Relaxed surfaces of NpAl2Si2 (P-3m1)

Miller indices refer to the conventional cell with roughly a = 4.2 Å, c = 6.6 Å. A slab's termination, or an adsorbate's site, needn't be the most stable one. Unless it was free, the lattice is the bulk crystal's, which may come from another functional.

A (11-20) slab (8 Al, 4 Np and 8 Si atoms, net moment 18.5 μB), relaxed in RPBE:
20
Lattice="6.7107 0 0 -0.0271 7.2394 0 0 0 21.6317" pbc="T T F"
Si 4.925 2.329 7.489
Si 1.759 4.91 7.489
Np 0 0 7.802
Al 2.451 2.505 7.817
Al 4.233 4.734 7.817
Np -0.014 3.62 9.611
Al 4.316 1.26 9.704
Al 2.367 5.98 9.704
Si 1.694 1.162 9.826
Si 4.99 6.077 9.826
Si 5.003 2.458 11.806
Si 1.68 4.782 11.806
Al 2.381 2.36 11.927
Al 4.303 4.879 11.927
Np 0 0 12.021
Al 4.247 1.114 13.814
Np -0.014 3.62 13.829
Al 2.437 6.125 13.814
Si 1.773 1.29 14.143
Si 4.911 5.949 14.143

A (11-20) slab with CO added as an adsorbate (8 Al, 1 C, 4 Np, 1 O and 8 Si atoms, net moment 17.6 μB), relaxed in RPBE with the first 10 atoms held:
22
Lattice="6.7107 0 0 -0.0271 7.2394 0 0 0 21.6317" pbc="T T F"
Si 4.925 2.329 6.239
Si 1.759 4.91 6.239
Np 0 0 6.552
Al 2.451 2.505 6.567
Al 4.233 4.734 6.567
Np -0.014 3.62 8.361
Al 4.316 1.26 8.454
Al 2.367 5.98 8.454
Si 1.694 1.162 8.576
Si 4.99 6.077 8.576
Si 1.677 4.804 10.532
Si 5 2.46 10.57
Al 2.361 2.399 10.655
Al 4.27 4.886 10.68
Np 6.661 7.236 10.787
Al 4.13 0.983 12.412
Np 0.051 3.725 12.634
Si 1.73 1.27 12.834
Al 2.273 5.978 12.759
Si 4.871 5.918 12.895
C 0.557 5.007 14.623
O 0.7 5.494 15.678
